Relaxed structures from a DFT study of these cases:
- an O vacancy with added N near the interface of amorphous Al2O3 on amorphous InGaZn4O7
- an O vacancy near the interface of amorphous Al2O3 on amorphous InGaZn4O7

They can include metastable forms and reference structures, such as a clean host or a free molecule. Learned potentials proposed many of the starting structures, and made any amorphous part.

A periodic cell (Al52Ga11In11NO154Zn44, net moment 1 μB), relaxed in r2SCAN:
273
Lattice="11 0 0 0 11 0 0 0 25.5228" pbc="T T T"
Al 3.624 1.356 0.042
Zn 3.568 4.401 0.05
Zn 0.554 1.332 0.209
O 5.52 3.898 0.172
O 8.558 7.75 0.165
Al 10.681 4.578 0.353
Zn 2.233 6.983 0.394
Zn 10.509 7.899 0.445
Zn 5.084 8.631 0.382
Ga 6.643 0.497 0.519
O 7.003 9.727 0.579
In 7.555 5.807 0.667
O 3.205 8.851 0.79
Zn 8.613 2.294 1.432
O 2.983 5.602 1.436
O 5.999 7.192 1.427
O 3.952 1.861 1.702
O 10.417 1.543 1.828
O 6.874 1.355 2.125
O 7.748 3.972 2.058
O 10.846 4.465 2.14
O 0.871 7.595 2.081
In 7.738 8.443 2.118
In 5.691 3.183 2.283
Zn 4.457 6.505 2.388
O 8.675 6.582 2.545
Zn 1.35 5.688 2.583
Zn 2.359 8.897 2.634
Zn 10.716 10.879 2.797
O 9.533 9.345 2.95
O 1.666 10.675 3.014
Ga 3.045 0.942 3.052
Zn 0.321 2.763 3.164
O 4.838 4.855 3.323
Zn 10.474 7.662 3.513
In 8.924 4.804 3.632
O 3.787 7.9 3.614
O 6.947 9.576 3.65
O 2.15 2.424 3.788
O 4.396 10.969 3.818
Zn 6.305 0.613 3.857
O 5.504 2.491 4.376
O 1.932 5.459 4.447
Zn 5.262 8.935 4.44
Ga 8.639 10 4.602
O 10.172 3.345 4.692
In 3.391 3.829 4.692
O 10.272 0.149 4.781
Zn 5.713 5.724 4.831
O 0.903 8.359 4.827
O 9.929 6.293 5.013
Zn 2.589 7.297 5.062
Zn 0.996 10.299 5.235
O 7.547 4.999 5.266
O 7.671 0.426 5.359
O 6.323 7.364 5.552
Zn 4.297 0.499 5.701
In 0.347 4.808 5.735
O 8.89 8.622 5.808
Zn 9.42 1.567 5.9
Ga 8.096 6.839 5.901
O 4.651 4.624 6.095
O 2.443 0.222 6.161
In 6.445 3.222 6.176
O 5.084 9.746 6.199
O 1.804 3.546 6.601
In 10.731 7.928 6.579
O 3.242 7.757 6.807
Zn 6.649 10.783 6.91
O 5.403 1.445 7.032
Zn 1.513 1.628 6.991
O 8.201 2.465 7.144
Zn 5.314 8.127 7.236
O 0.527 6.149 7.404
O 0.74 9.517 7.393
Zn 2.797 9.601 7.42
O 10.695 1.474 7.564
O 8.692 6.838 7.722
Zn 4.674 5.071 8.001
O 6.253 4.017 8.217
Zn 2.345 6.767 8.173
O 6.738 9.614 8.438
Zn 9.712 2.858 8.535
Ga 1.975 3.82 8.477
O 5.584 6.744 8.534
Zn 4.25 1.183 8.568
Zn 0.019 10.834 8.592
O 2.548 2.086 8.821
Zn 7.002 2.325 8.779
Zn 7.286 5.599 8.847
Zn 10.233 5.702 8.925
O 3.839 10.302 8.925
O 3.061 5.144 8.968
In 8.287 8.442 9.124
O 0.386 3.964 9.387
O 8.785 4.451 9.356
O 9.472 10.091 9.627
O 2.277 7.776 9.765
O 5.7 1.384 9.931
O 8.575 2.018 10.084
Zn 5.658 10.175 10.068
O 10.406 7.13 10.23
O 1.126 10.949 10.214
O 7.489 7.037 10.438
Zn 5.438 7.162 10.412
Ga 8.511 0.314 10.747
In 2.819 9.588 10.678
In 2.131 1.672 10.9
Ga 1.077 7.229 11.005
Ga 8.431 3.668 11.105
O 4.725 8.78 11.232
Zn 0.397 4.383 11.335
Zn 10.735 9.86 11.272
Ga 5.393 2.475 11.37
O 3.676 3.134 11.388
O 6.621 3.871 11.413
O 7.123 10.359 11.356
Zn 8.966 6.932 11.717
O 3.451 0.294 11.802
O 9.601 4.93 11.847
O 1.173 8.786 12
O 9.737 0.291 12.123
O 0.702 2.62 12.118
Zn 3.468 4.933 12.065
O 1.602 5.783 12.091
O 4.981 6.125 12.059
O 9.379 8.631 12.622
Zn 6.533 5.291 12.828
O 8.543 2.647 12.932
Ga 10.197 1.815 12.976
Zn 4.745 7.866 13.005
Zn 7.739 9.587 13.013
O 5.589 1.666 13.165
Al 4.063 0.552 13.401
Zn 0.009 8.675 13.649
O 8.046 6.237 13.655
Zn 9.725 5.316 13.781
O 2.984 7.586 13.876
Ga 7.163 2.4 14.123
Zn 1.507 2.745 14.14
N 2.968 4.545 14.102
Al 1.923 6.159 14.059
O 6.363 8.361 14.107
Zn 4.379 3.172 14.181
O 3.087 1.667 14.264
O 0.202 6.82 14.271
O 4.232 10.028 14.342
O 10.893 4.017 14.431
O 6.272 4.052 14.385
O 0.082 1.358 14.461
O 7.225 10.688 14.599
O 1.247 9.727 14.781
Al 2.847 8.979 14.931
Al 7.586 7.342 14.984
Al 5.8 9.8 15.25
Al 0.36 0.062 15.544
O 7.832 1.909 15.8
O 9.031 7.865 15.889
Al 8.134 0.197 15.997
O 4.351 5.698 15.982
O 1.798 6.001 15.988
O 9.726 10.455 15.964
Al 5.943 4.796 16.061
Al 0.18 6.79 16.073
O 4.636 3.247 16.204
Al 10.887 3.907 16.162
Al 3.011 4.431 16.161
O 6.793 6.412 16.226
O 1.589 3.256 16.268
O 5.353 0.189 16.564
O 3.173 8.439 16.572
O 10.14 5.502 16.664
O 6.345 8.919 16.698
O 0.94 0.555 17.048
O 7.435 4.204 16.997
Al 9.738 9.011 16.989
O 0.354 8.267 17.067
Al 4.89 1.792 17.165
O 9.914 2.967 17.225
Al 3.504 6.52 17.397
Al 1.664 2.001 17.54
Al 8.019 2.59 17.517
Al 8.592 5.396 17.586
O 7.751 10.982 17.738
Al 6.427 7.471 17.788
Al 1.939 8.696 17.836
O 3.088 4.758 17.936
O 3.322 1.543 17.967
Al 6.09 10.249 17.986
O 6.226 2.357 18.233
O 5.027 6.56 18.415
O 7.784 6.62 18.583
O 2.424 7.227 18.622
O 9.506 9.445 18.693
O 1.129 2.955 18.924
O 2.236 10.064 18.859
O 8.853 1.901 19.04
Al 10.24 3.098 19.098
O 9.177 4.582 19.131
O 5.98 8.824 19.083
Al 8.958 0.146 19.242
O 5.115 0.154 19.337
Al 3.353 0.359 19.284
Al 2.534 4.207 19.497
Al 5.77 3.111 19.741
O 3.966 3.117 20.107
O 6.464 4.711 20.067
O 1.141 5.309 20.066
Al 5.196 5.945 20.068
Al 10.019 8.512 20.083
Al 8.182 5.639 20.176
O 0.745 8.424 20.163
O 10.694 0.265 20.28
Al 2.029 6.977 20.336
Al 1.196 10.159 20.445
O 9.351 7 20.481
O 3.574 5.589 20.629
Al 5.048 8.652 20.58
O 7.777 10.83 20.564
O 2.464 0.433 20.817
Al 6.126 0.356 20.884
O 10.549 3.039 20.938
O 3.317 8.345 20.984
O 5.925 2.082 21.167
O 5.861 7.162 21.188
Al 0.577 4.378 21.426
Al 10.754 1.445 21.679
O 9.533 9.198 21.659
O 5.307 9.993 21.667
Al 4.267 2.638 21.856
O 2.196 3.771 22.04
O 8.371 5.56 22.041
O 1.837 6.646 22.143
Al 9.036 7.305 22.205
Al 8.421 10.496 22.238
O 0.961 10.076 22.383
O 9.244 1.144 22.535
Al 3.289 5.342 22.512
Al 2.358 0.329 22.61
O 3.974 1.156 22.785
O 4.719 4.094 22.815
Al 2.978 8.075 22.759
O 1.075 1.63 22.942
O 6.846 0.327 22.995
O 10.789 4.817 22.967
O 7.633 7.952 23.003
Al 5.979 7.223 23.086
O 4.216 6.832 23.16
O 10.443 7.499 23.289
O 7.553 3.384 23.4
Al 8.958 4.585 23.35
Al 10.623 9.316 23.394
Al 5.075 10.565 23.397
O 3.268 9.847 23.496
Al 7.902 1.667 23.561
Al 0.827 6.36 23.67
Al 1.65 3.273 23.779
O 8.97 9.955 23.908
Al 6.04 4.223 24.005
O 2.28 5.095 24.089
O 5.755 8.868 24.098
O 6.539 5.885 24.209
O 1.944 7.867 24.236
Al 7.702 8.893 24.56
O 3.034 2.748 24.756
Al 2.123 9.572 25.02
O 5.052 0.414 25.089
O 0.402 3.162 25.113
O 9.074 4.731 25.131
O 0.3 9.537 25.106
O 8.014 1.476 25.284
O 0.341 6.144 25.432
O 2.176 0.332 25.479

A periodic cell (Al52Ga11In11NO154Zn44, charge +1), relaxed in r2SCAN:
273
Lattice="11 0 0 0 11 0 0 0 25.5228" pbc="T T T"
O 2.176 0.327 0.017
Al 3.618 1.356 0.069
Zn 3.569 4.392 0.054
Zn 0.549 1.32 0.232
O 5.517 3.88 0.165
O 8.566 7.759 0.179
Al 10.691 4.569 0.36
Zn 2.246 6.99 0.404
Zn 10.518 7.904 0.443
Zn 5.09 8.649 0.404
Ga 6.64 0.506 0.519
O 6.997 9.736 0.596
In 7.57 5.817 0.67
O 3.209 8.854 0.8
Zn 8.62 2.306 1.432
O 2.993 5.601 1.439
O 6.019 7.201 1.432
O 3.953 1.882 1.721
O 10.419 1.557 1.849
O 6.872 1.373 2.125
O 7.759 3.986 2.066
O 10.855 4.469 2.148
O 0.88 7.608 2.076
In 7.75 8.453 2.133
In 5.702 3.196 2.272
Zn 4.466 6.522 2.374
Zn 1.352 5.7 2.577
O 8.705 6.6 2.557
Zn 2.362 8.91 2.644
Zn 10.731 10.897 2.816
O 9.546 9.367 2.96
Ga 3.056 0.956 3.071
O 1.68 10.689 3.053
Zn 0.337 2.775 3.175
O 4.879 4.878 3.311
Zn 10.489 7.684 3.513
In 8.948 4.822 3.635
O 3.81 7.914 3.608
O 6.961 9.589 3.662
Zn 6.327 0.614 3.845
O 2.16 2.435 3.822
O 4.417 10.978 3.82
O 5.466 2.505 4.397
O 1.955 5.471 4.437
Zn 5.256 8.979 4.439
In 3.436 3.855 4.648
Ga 8.662 10.023 4.608
O 10.204 3.373 4.711
O 10.296 0.176 4.799
Zn 5.744 5.774 4.81
O 0.943 8.387 4.812
O 9.956 6.318 5.029
Zn 2.616 7.305 5.051
Zn 1.042 10.343 5.244
O 7.683 0.453 5.35
O 7.563 5.023 5.261
O 6.364 7.399 5.55
Zn 4.357 0.579 5.69
In 0.379 4.845 5.737
O 8.926 8.649 5.813
Zn 9.446 1.609 5.886
Ga 8.133 6.869 5.915
O 4.653 4.684 6.072
O 2.499 0.305 6.172
In 6.468 3.266 6.157
O 5.079 9.789 6.212
In 10.773 7.978 6.562
O 1.846 3.623 6.659
O 3.298 7.761 6.788
Zn 6.689 10.785 6.906
Zn 1.546 1.702 6.971
O 5.459 1.476 7.07
O 8.22 2.497 7.12
Zn 5.402 8.163 7.22
O 0.794 9.583 7.343
O 0.58 6.203 7.408
Zn 2.881 9.632 7.37
O 10.743 1.544 7.569
O 8.703 6.856 7.734
Zn 4.684 5.135 7.94
O 6.237 4.04 8.201
Zn 2.375 6.825 8.155
O 6.825 9.572 8.403
Zn 4.225 1.238 8.549
Zn 9.709 2.889 8.52
Ga 1.944 3.89 8.514
O 5.576 6.772 8.523
Zn 0.057 10.874 8.559
Zn 6.964 2.318 8.72
Zn 7.282 5.636 8.824
O 2.602 2.216 8.944
Zn 10.207 5.734 8.885
O 3.872 10.354 8.905
O 3.111 5.187 9.089
In 8.406 8.467 9.231
O 8.772 4.465 9.318
O 0.384 4.106 9.412
O 2.186 7.95 9.651
O 9.562 10.176 9.665
O 5.684 1.37 9.929
O 8.528 2.022 10.038
Zn 5.692 10.194 9.978
O 1.182 0.05 10.181
O 10.24 7.224 10.164
Zn 5.53 7.31 10.372
O 7.492 7.034 10.457
Ga 8.488 0.338 10.725
In 2.839 9.685 10.657
Ga 0.921 7.429 10.824
In 2.094 1.777 10.99
Ga 8.384 3.679 11.02
Zn 3.448 5.161 11.072
O 4.712 8.863 11.198
O 7.197 10.197 11.239
O 6.562 3.906 11.305
Ga 5.414 2.45 11.364
Zn 10.852 10.252 11.376
Zn 0.383 4.414 11.452
O 3.722 3.245 11.613
O 1.635 5.954 11.765
Zn 8.906 6.878 11.821
O 3.343 0.354 11.908
O 0.389 2.54 11.891
O 9.539 4.918 11.865
O 4.871 6.165 11.889
O 1.072 8.888 11.948
O 9.52 0.29 12.277
Zn 6.323 5.267 12.733
O 8.348 2.662 12.873
Zn 4.741 7.888 12.927
O 9.292 8.428 12.934
Zn 7.864 9.706 12.995
O 5.637 1.537 13.059
Ga 10.079 1.914 13.11
Al 4.103 0.558 13.46
Al 1.955 6.145 13.596
O 7.87 6.107 13.636
Zn 0.053 8.599 13.615
Zn 4.179 3.468 13.741
O 1.58 4.249 13.695
O 2.971 7.617 13.703
Zn 9.079 4.672 13.765
Ga 7.005 2.34 14.118
O 6.277 8.307 14.119
O 0.253 1.025 14.196
Zn 1.541 2.42 14.261
O 6.122 4.018 14.327
O 3.319 1.793 14.358
N 2.869 4.766 14.372
O 0.478 6.762 14.417
O 4.185 10.008 14.398
O 10.183 3.416 14.509
O 7.184 10.64 14.589
Al 7.515 7.294 14.919
Al 2.829 8.864 14.907
O 1.224 9.58 14.87
Al 5.78 9.731 15.248
Al 0.328 10.947 15.521
O 7.748 1.88 15.783
Al 10.63 6.934 15.903
O 9.042 7.805 15.857
O 9.665 10.411 15.948
Al 8.073 0.178 15.986
Al 10.748 3.754 16.101
Al 5.925 4.749 16.063
O 4.368 5.7 16.084
O 1.506 3.271 16.231
Al 3.177 4.274 16.184
O 6.822 6.365 16.225
O 4.685 3.254 16.31
O 3.065 8.202 16.532
O 5.352 0.126 16.58
O 10.12 5.404 16.561
O 6.419 8.882 16.703
O 0.844 0.6 16.983
O 7.42 4.143 17.003
Al 9.661 9.03 17.045
O 0.23 8.155 17.089
Al 4.882 1.741 17.164
O 9.861 2.891 17.292
Al 1.611 2.002 17.525
Al 7.971 2.512 17.547
Al 3.615 6.508 17.497
Al 8.597 5.303 17.597
O 7.754 10.993 17.743
Al 6.469 7.422 17.802
Al 1.847 8.575 17.824
O 3.276 1.504 17.918
O 2.892 4.827 17.856
Al 6.101 10.215 18.002
O 6.215 2.287 18.257
O 5.094 6.496 18.489
O 7.85 6.592 18.557
O 2.463 7.199 18.667
O 9.453 9.437 18.73
O 2.166 10.017 18.76
O 1.114 2.942 18.924
O 8.79 1.901 19.123
Al 10.214 3.057 19.135
O 9.211 4.571 19.146
O 5.98 8.782 19.081
Al 3.31 0.286 19.214
O 5.073 0.1 19.321
Al 8.935 0.151 19.293
Al 2.486 4.207 19.462
Al 5.768 3.101 19.737
O 3.955 3.165 20.041
O 6.499 4.688 20.088
O 1.139 5.293 20.095
O 0.727 8.398 20.132
Al 9.998 8.496 20.107
Al 8.21 5.614 20.195
Al 5.223 5.912 20.154
O 10.67 0.253 20.264
Al 2.04 6.96 20.37
Al 1.169 10.132 20.413
O 9.332 6.993 20.507
O 3.573 5.599 20.646
Al 5.047 8.636 20.593
O 7.729 10.805 20.577
O 2.449 0.384 20.759
Al 6.077 0.352 20.881
O 10.559 3.01 20.957
O 3.309 8.345 20.995
O 5.862 2.071 21.155
O 5.872 7.161 21.225
Al 0.594 4.341 21.446
Al 10.743 1.411 21.693
O 9.52 9.197 21.67
O 5.293 9.982 21.677
Al 4.193 2.664 21.828
O 2.231 3.728 22.044
O 8.384 5.539 22.061
O 1.837 6.642 22.163
Al 9.025 7.285 22.235
O 0.946 10.064 22.348
Al 8.384 10.479 22.252
O 9.225 1.123 22.529
Al 3.295 5.343 22.533
Al 2.352 0.308 22.568
O 3.944 1.156 22.744
O 4.724 4.101 22.797
Al 2.975 8.08 22.776
O 1.074 1.605 22.937
O 6.826 0.327 23.012
O 10.807 4.79 22.98
O 7.632 7.947 23.031
Al 5.974 7.228 23.123
O 4.211 6.837 23.178
O 10.444 7.492 23.296
O 7.555 3.373 23.403
Al 8.97 4.558 23.363
Al 10.614 9.316 23.389
Al 5.063 10.574 23.404
O 3.249 9.857 23.502
Al 7.896 1.657 23.568
Al 0.828 6.353 23.684
Al 1.653 3.249 23.792
O 8.96 9.956 23.916
Al 6.04 4.214 24.001
O 2.279 5.078 24.09
O 5.747 8.875 24.113
O 6.535 5.878 24.224
O 1.942 7.868 24.25
Al 7.699 8.899 24.581
O 3.041 2.735 24.758
Al 2.121 9.581 25.035
O 5.042 0.424 25.093
O 0.405 3.147 25.122
O 9.082 4.721 25.14
O 0.298 9.55 25.094
O 8.021 1.473 25.291
O 0.346 6.138 25.442

A periodic cell (Al52Ga11In11NO154Zn44, charge +1), relaxed in r2SCAN:
273
Lattice="11 0 0 0 11 0 0 0 25.5228" pbc="T T T"
Al 3.627 1.355 0.044
Zn 3.572 4.4 0.047
Zn 0.556 1.335 0.197
O 5.524 3.906 0.174
O 8.557 7.751 0.169
Al 10.682 4.581 0.354
Zn 2.249 6.968 0.375
Zn 10.513 7.899 0.429
Zn 5.088 8.632 0.381
Ga 6.649 0.499 0.512
O 7.004 9.728 0.585
In 7.554 5.814 0.661
O 3.208 8.842 0.791
Zn 8.617 2.304 1.419
O 2.99 5.6 1.442
O 6.008 7.197 1.44
O 3.961 1.861 1.707
O 10.421 1.548 1.828
O 6.883 1.357 2.121
O 7.751 3.981 2.058
O 10.845 4.471 2.147
O 0.873 7.598 2.083
In 7.744 8.452 2.121
In 5.698 3.184 2.278
Zn 4.465 6.499 2.388
Zn 1.354 5.694 2.578
O 8.692 6.599 2.563
Zn 2.363 8.886 2.623
Zn 10.71 10.885 2.785
Ga 3.05 0.942 3.047
O 9.538 9.35 2.971
O 1.669 10.668 3.041
Zn 0.32 2.768 3.164
O 4.845 4.85 3.337
Zn 10.474 7.652 3.5
In 8.926 4.81 3.63
O 3.797 7.896 3.621
O 6.958 9.584 3.672
Zn 6.322 0.604 3.844
O 2.151 2.418 3.793
O 4.401 10.966 3.822
O 5.524 2.468 4.377
Zn 5.265 8.934 4.435
O 1.933 5.47 4.453
Ga 8.661 9.996 4.62
O 10.169 3.348 4.702
In 3.382 3.839 4.684
O 10.287 0.154 4.79
Zn 5.715 5.733 4.843
O 0.922 8.364 4.826
O 9.925 6.308 5.032
Zn 2.606 7.304 5.072
Zn 1.045 10.314 5.166
O 7.548 5.001 5.269
O 7.692 0.431 5.378
O 6.326 7.366 5.587
Zn 4.311 0.521 5.691
In 0.345 4.818 5.736
Zn 9.426 1.563 5.908
Ga 8.106 6.838 5.917
O 8.889 8.636 5.854
O 4.658 4.602 6.094
O 2.457 0.226 6.161
In 6.455 3.22 6.158
O 5.084 9.753 6.195
O 1.795 3.544 6.596
In 10.752 7.95 6.567
O 3.277 7.765 6.824
Zn 6.653 10.777 6.909
O 5.416 1.44 7.043
Zn 1.504 1.625 6.973
O 8.201 2.467 7.155
Zn 5.335 8.151 7.263
O 0.535 6.167 7.404
O 0.769 9.505 7.427
Zn 2.796 9.612 7.421
O 10.688 1.473 7.563
O 8.673 6.815 7.745
Zn 4.675 5.055 7.991
O 6.269 4.021 8.212
Zn 2.347 6.771 8.176
O 6.689 9.544 8.412
Ga 1.973 3.815 8.468
O 5.577 6.723 8.539
Zn 4.247 1.183 8.571
Zn 9.726 2.862 8.552
Zn 0.019 10.829 8.589
O 2.543 2.078 8.816
Zn 7.008 2.324 8.779
Zn 7.288 5.593 8.864
Zn 10.232 5.712 8.912
O 3.849 10.295 8.935
O 3.064 5.137 8.95
In 8.284 8.43 9.133
O 0.382 3.971 9.376
O 8.787 4.452 9.375
O 9.457 10.09 9.612
O 2.301 7.75 9.788
O 5.707 1.386 9.928
O 8.577 2.015 10.087
Zn 5.643 10.16 10.067
O 10.408 7.122 10.239
O 1.114 10.943 10.218
O 7.473 7.022 10.443
Zn 5.41 7.138 10.418
Ga 8.512 0.312 10.748
In 2.806 9.58 10.682
In 2.126 1.669 10.894
Ga 1.081 7.216 11.016
Ga 8.432 3.659 11.124
O 4.722 8.765 11.232
Zn 0.391 4.39 11.323
Zn 10.723 9.842 11.269
O 7.127 10.328 11.322
Ga 5.391 2.475 11.37
O 3.673 3.131 11.388
O 6.62 3.87 11.414
Zn 8.959 6.923 11.717
O 3.45 0.29 11.791
O 9.6 4.925 11.865
O 1.167 8.78 12.001
O 9.729 0.275 12.133
O 0.693 2.625 12.096
Zn 3.452 4.906 12.114
O 1.599 5.772 12.107
O 4.962 6.11 12.071
O 9.374 8.626 12.614
Zn 6.537 5.291 12.83
O 8.55 2.633 12.933
Ga 10.21 1.806 12.966
Zn 4.739 7.86 13.013
Zn 7.732 9.584 13.007
O 5.579 1.661 13.161
Al 4.048 0.552 13.393
O 8.043 6.24 13.66
Zn 0.001 8.672 13.654
Zn 9.739 5.344 13.792
O 2.981 7.577 13.88
Ga 7.164 2.379 14.121
Zn 1.527 2.816 14.126
N 2.914 4.49 14.136
Al 1.924 6.147 14.081
O 6.358 8.374 14.091
Zn 4.394 3.171 14.185
O 3.067 1.676 14.254
O 0.203 6.819 14.287
O 4.221 10.035 14.339
O 0.14 1.393 14.444
O 6.27 4.037 14.376
O 10.918 4.035 14.437
O 7.217 10.705 14.582
O 1.245 9.735 14.765
Al 2.839 8.979 14.928
Al 7.57 7.352 14.985
Al 5.794 9.815 15.245
Al 0.369 0.076 15.53
O 7.837 1.911 15.798
O 4.332 5.679 15.939
O 9.012 7.873 15.891
O 9.727 10.465 15.929
Al 8.13 0.198 15.989
O 1.809 6.012 16.009
Al 5.951 4.782 16.053
Al 0.188 6.796 16.09
O 4.639 3.239 16.208
Al 10.893 3.905 16.178
Al 3.012 4.391 16.179
O 6.74 6.419 16.197
O 1.582 3.242 16.287
O 5.354 0.192 16.558
O 3.16 8.435 16.569
O 10.147 5.503 16.663
O 6.351 8.924 16.681
O 0.929 0.546 17.048
O 7.447 4.213 16.983
Al 9.732 9.028 16.978
O 0.348 8.282 17.059
Al 4.892 1.787 17.179
O 9.907 2.972 17.23
Al 3.459 6.522 17.369
Al 8.018 2.592 17.517
Al 1.655 1.986 17.559
Al 8.611 5.385 17.602
O 7.754 10.98 17.729
Al 6.41 7.467 17.767
Al 1.931 8.706 17.843
O 3.087 4.754 17.935
O 3.32 1.539 17.969
Al 6.092 10.246 17.982
O 6.231 2.369 18.23
O 5.006 6.545 18.371
O 7.772 6.615 18.559
O 2.406 7.226 18.616
O 9.509 9.456 18.684
O 1.123 2.951 18.933
O 2.241 10.07 18.861
O 8.848 1.904 19.041
Al 10.236 3.096 19.113
O 9.175 4.585 19.144
O 5.951 8.813 19.063
Al 8.961 0.15 19.244
O 5.126 0.161 19.332
Al 3.361 0.36 19.293
Al 2.534 4.209 19.504
Al 5.771 3.115 19.744
Al 5.184 5.95 20.042
O 3.967 3.116 20.107
O 6.457 4.72 20.056
O 1.134 5.308 20.064
Al 10.013 8.521 20.078
Al 8.167 5.647 20.178
O 0.739 8.428 20.155
O 10.696 0.269 20.279
Al 2.02 6.978 20.333
Al 1.196 10.161 20.447
O 9.326 7.017 20.469
O 3.568 5.591 20.618
Al 5.038 8.655 20.576
O 7.777 10.824 20.561
O 2.466 0.438 20.82
Al 6.131 0.359 20.89
O 10.545 3.04 20.948
O 3.308 8.349 20.979
O 5.928 2.086 21.167
O 5.854 7.162 21.17
Al 0.575 4.38 21.429
Al 10.755 1.444 21.685
O 9.539 9.202 21.66
O 5.302 9.995 21.662
Al 4.27 2.64 21.857
O 2.195 3.774 22.041
O 8.374 5.564 22.039
O 1.834 6.647 22.141
Al 9.034 7.311 22.201
Al 8.42 10.495 22.239
O 0.963 10.077 22.381
O 9.243 1.141 22.534
Al 3.29 5.346 22.509
Al 2.361 0.331 22.61
O 3.977 1.158 22.787
O 4.718 4.098 22.815
Al 2.973 8.08 22.755
O 6.844 0.329 22.989
O 1.076 1.629 22.951
O 10.791 4.821 22.971
O 7.629 7.958 22.995
Al 5.977 7.225 23.077
O 4.214 6.839 23.151
Al 8.959 4.589 23.349
O 10.439 7.5 23.29
O 7.554 3.389 23.399
Al 10.623 9.319 23.39
Al 5.074 10.568 23.396
O 3.267 9.851 23.499
Al 7.901 1.671 23.554
Al 0.824 6.361 23.666
Al 1.652 3.276 23.781
O 8.968 9.954 23.909
Al 6.042 4.228 24.002
O 2.285 5.099 24.091
O 5.757 8.871 24.1
O 6.536 5.892 24.207
O 1.942 7.87 24.234
Al 7.7 8.892 24.557
O 3.033 2.746 24.762
Al 2.125 9.572 25.022
O 5.055 0.415 25.09
O 0.403 3.167 25.116
O 9.074 4.735 25.133
O 0.3 9.542 25.105
O 8.017 1.479 25.278
O 0.346 6.145 25.434
O 2.181 0.327 25.505
